Relaxed structures: P-6m2 MoC(10-11) on Fm-3m Au(111)

4 cells of MoC(10-11) on 6 of Au(111), with [1-210] along [10-1]; the film is strained by −0.1% and −0.1% in the plane and +0.2% along its normal. The learned potential PET-MAD placed the film on the substrate, for up to three pairs of terminations. DFT then relaxed up to 6 Å on each side of the interface, with the rest of the substrate held and the rest of the film rigid, and the same atoms of each slab alone.

The interface (30 Au, 28 C and 28 Mo atoms), relaxed in r2SCAN+rVV10:
86
Lattice="2.9074 0 0 0 15.107 0 0 0 38.4" pbc="T T F"
Au 0.002 1.676 7.581
Au 1.455 4.194 7.581
Au 0.002 6.712 7.581
Au 1.455 9.229 7.581
Au 0.002 11.747 7.581
Au 1.455 14.265 7.581
Au 1.454 2.514 10.009
Au 0 5.032 10.009
Au 1.454 7.55 10.009
Au 0 10.067 10.009
Au 1.454 12.585 10.009
Au 0 15.103 10.009
Au 1.454 0.839 12.38
Au 0 3.357 12.38
Au 1.454 5.875 12.38
Au 0 8.393 12.38
Au 1.454 10.911 12.38
Au 0 13.428 12.38
Au 0.019 1.742 14.685
Au 0.195 6.706 14.709
Au 1.423 9.311 14.683
Au 1.246 14.253 14.704
Au 1.571 4.243 14.906
Au 2.781 11.803 14.889
Au 2.135 0.373 16.988
Au 2.082 7.91 16.981
Au 0.67 2.793 17.239
Au 0.635 10.337 17.237
Au 0.662 5.54 17.378
Au 0.644 13.097 17.376
Mo 0.658 0.325 19.384
Mo 2.108 3.983 19.387
Mo 0.647 7.88 19.382
Mo 2.103 11.537 19.383
C 0.653 5.632 19.674
C 0.651 13.186 19.672
C 2.108 1.855 19.808
C 2.103 9.41 19.805
Mo 2.104 6.142 21.189
Mo 2.107 13.695 21.189
Mo 0.654 2.359 21.258
Mo 0.649 9.913 21.256
C 0.653 0.197 21.524
C 2.106 3.997 21.518
C 0.65 7.752 21.522
C 2.105 11.55 21.516
Mo 2.106 0.686 23.111
Mo 0.652 4.48 23.103
Mo 2.105 8.24 23.11
Mo 0.652 12.033 23.103
C 0.652 2.299 23.421
C 2.106 6.076 23.402
C 0.651 9.853 23.42
C 2.106 13.629 23.402
Mo 2.105 2.796 24.974
Mo 0.652 6.573 24.974
Mo 2.105 10.349 24.974
Mo 0.652 14.126 24.974
C 2.107 0.627 25.292
C 0.653 4.404 25.292
C 2.107 8.18 25.292
C 0.653 11.957 25.292
Mo 0.652 1.102 26.845
Mo 2.106 4.878 26.845
Mo 0.652 8.655 26.845
Mo 2.106 12.432 26.845
C 2.107 2.697 27.157
C 0.653 6.474 27.157
C 2.107 10.251 27.157
C 0.653 14.028 27.157
Mo 0.654 3.194 28.736
Mo 2.108 6.971 28.736
Mo 0.654 10.748 28.736
Mo 2.108 14.524 28.736
C 0.655 1.033 29.017
C 2.109 4.81 29.017
C 0.655 8.587 29.017
C 2.109 12.363 29.017
Mo 2.109 1.559 30.582
Mo 0.655 5.336 30.582
Mo 2.109 9.113 30.582
Mo 0.655 12.889 30.582
C 0.655 3.086 30.822
C 2.109 6.862 30.822
C 0.655 10.639 30.822
C 2.109 14.416 30.822

The strained slab of P-6m2 MoC(10-11) alone (28 C and 28 Mo atoms), relaxed in r2SCAN+rVV10:
56
Lattice="2.9074 0 0 0 15.107 0 0 0 25.6" pbc="T T F"
Mo 0.648 0.237 7.091
Mo 2.101 4.014 7.091
Mo 0.648 7.791 7.091
Mo 2.101 11.567 7.091
C 2.102 1.81 7.317
C 0.648 5.587 7.317
C 2.102 9.363 7.317
C 0.648 13.14 7.317
Mo 0.648 2.326 8.882
Mo 2.102 6.103 8.882
Mo 0.648 9.88 8.882
Mo 2.102 13.657 8.882
C 0.648 0.168 9.167
C 2.102 3.945 9.167
C 0.648 7.722 9.167
C 2.102 11.498 9.167
Mo 2.102 0.669 10.756
Mo 0.648 4.446 10.756
Mo 2.102 8.222 10.756
Mo 0.648 11.999 10.756
C 0.648 2.272 11.063
C 2.102 6.048 11.063
C 0.648 9.825 11.063
C 2.102 13.602 11.063
Mo 2.102 2.774 12.627
Mo 0.648 6.551 12.627
Mo 2.102 10.328 12.627
Mo 0.648 14.105 12.627
C 2.103 0.605 12.945
C 0.649 4.382 12.945
C 2.103 8.159 12.945
C 0.649 11.935 12.945
Mo 0.649 1.08 14.498
Mo 2.102 4.857 14.498
Mo 0.649 8.633 14.498
Mo 2.102 12.41 14.498
C 2.103 2.676 14.809
C 0.65 6.453 14.809
C 2.103 10.229 14.809
C 0.65 14.006 14.809
Mo 0.65 3.173 16.389
Mo 2.104 6.949 16.389
Mo 0.65 10.726 16.389
Mo 2.104 14.503 16.389
C 0.652 1.012 16.669
C 2.106 4.788 16.669
C 0.652 8.565 16.669
C 2.106 12.342 16.669
Mo 2.105 1.537 18.235
Mo 0.651 5.314 18.235
Mo 2.105 9.091 18.235
Mo 0.651 12.868 18.235
C 0.651 3.064 18.475
C 2.105 6.841 18.475
C 0.651 10.618 18.475
C 2.105 14.394 18.475
